Relaxed structures: Fd-3m Si(110) on Fd-3m Bi2Sn2O7(110)

4 cells of Si(110) on 1 of Bi2Sn2O7(110), with [1-10] along [1-10]; the film is strained by −2.3% and −2.3% in the plane and +1.5% along its normal. The learned potential PET-MAD placed the film on the substrate, for up to three pairs of terminations. DFT then relaxed up to 6 Å on each side of the interface, with the rest of the substrate held and the rest of the film rigid, and the same atoms of each slab alone.

The strained slab of Fd-3m Si(110) alone (H8Si96), relaxed in r2SCAN+rVV10:
104
Lattice="7.5026 0 0 0 10.6103 0 0 0 36" pbc="T T F"
Si 1.823 2.425 6.535
Si 5.575 2.425 6.536
Si 3.723 5.813 6.536
Si 7.475 5.813 6.535
Si 3.703 1.312 7.33
Si 7.455 1.312 7.33
Si 1.855 6.927 7.33
Si 5.606 6.927 7.33
Si 1.765 3.406 8.724
Si 5.517 3.406 8.724
Si 3.64 4.831 8.723
Si 7.391 4.831 8.723
Si 1.817 8.744 8.786
Si 5.569 8.744 8.786
Si 3.692 10.104 8.786
Si 7.443 10.104 8.786
Si 1.797 2.163 10.722
Si 5.548 2.162 10.722
Si 3.672 6.073 10.723
Si 7.423 6.073 10.723
Si 3.675 0.793 10.758
Si 7.427 0.792 10.758
Si 1.798 7.444 10.757
Si 5.55 7.443 10.757
Si 1.796 3.439 12.699
Si 5.547 3.439 12.699
Si 3.673 4.795 12.699
Si 7.425 4.795 12.699
Si 1.796 8.744 12.699
Si 5.547 8.744 12.699
Si 3.673 10.101 12.699
Si 7.425 10.101 12.699
Si 3.671 0.787 14.648
Si 7.422 0.787 14.648
Si 1.798 2.143 14.648
Si 5.549 2.143 14.648
Si 3.671 6.092 14.648
Si 7.422 6.092 14.648
Si 1.798 7.448 14.648
Si 5.549 7.448 14.648
Si 1.796 3.439 16.596
Si 5.547 3.439 16.596
Si 3.673 4.795 16.597
Si 7.425 4.795 16.597
Si 1.796 8.744 16.596
Si 5.547 8.744 16.596
Si 3.673 10.101 16.597
Si 7.425 10.101 16.597
Si 3.671 0.787 18.545
Si 7.422 0.787 18.545
Si 1.798 2.143 18.546
Si 5.549 2.143 18.546
Si 3.671 6.092 18.545
Si 7.422 6.092 18.545
Si 1.798 7.448 18.546
Si 5.549 7.448 18.546
Si 1.796 3.439 20.494
Si 5.547 3.439 20.494
Si 3.673 4.795 20.494
Si 7.425 4.795 20.494
Si 1.796 8.744 20.494
Si 5.547 8.744 20.494
Si 3.673 10.101 20.494
Si 7.425 10.101 20.494
Si 3.671 0.787 22.443
Si 7.422 0.787 22.443
Si 1.798 2.143 22.443
Si 5.549 2.143 22.443
Si 3.671 6.092 22.443
Si 7.422 6.092 22.443
Si 1.798 7.448 22.443
Si 5.549 7.448 22.443
Si 1.798 3.442 24.384
Si 5.55 3.442 24.384
Si 3.675 4.795 24.385
Si 7.426 4.795 24.385
Si 1.798 8.747 24.384
Si 5.55 8.747 24.384
Si 3.675 10.1 24.385
Si 7.426 10.1 24.385
Si 3.675 0.79 26.326
Si 7.426 0.79 26.326
Si 1.802 2.15 26.328
Si 5.553 2.15 26.328
Si 3.675 6.095 26.326
Si 7.426 6.095 26.326
Si 1.802 7.456 26.328
Si 5.553 7.456 26.328
Si 1.801 3.451 28.268
Si 5.553 3.451 28.268
Si 3.678 4.799 28.268
Si 7.429 4.799 28.268
Si 1.801 8.756 28.268
Si 5.553 8.756 28.268
Si 3.678 10.104 28.268
Si 7.429 10.104 28.268
H 3.677 0.406 29.45
H 7.428 0.406 29.45
H 1.807 2.539 29.45
H 5.559 2.539 29.45
H 3.677 5.711 29.45
H 7.428 5.711 29.45
H 1.807 7.844 29.45
H 5.559 7.844 29.45
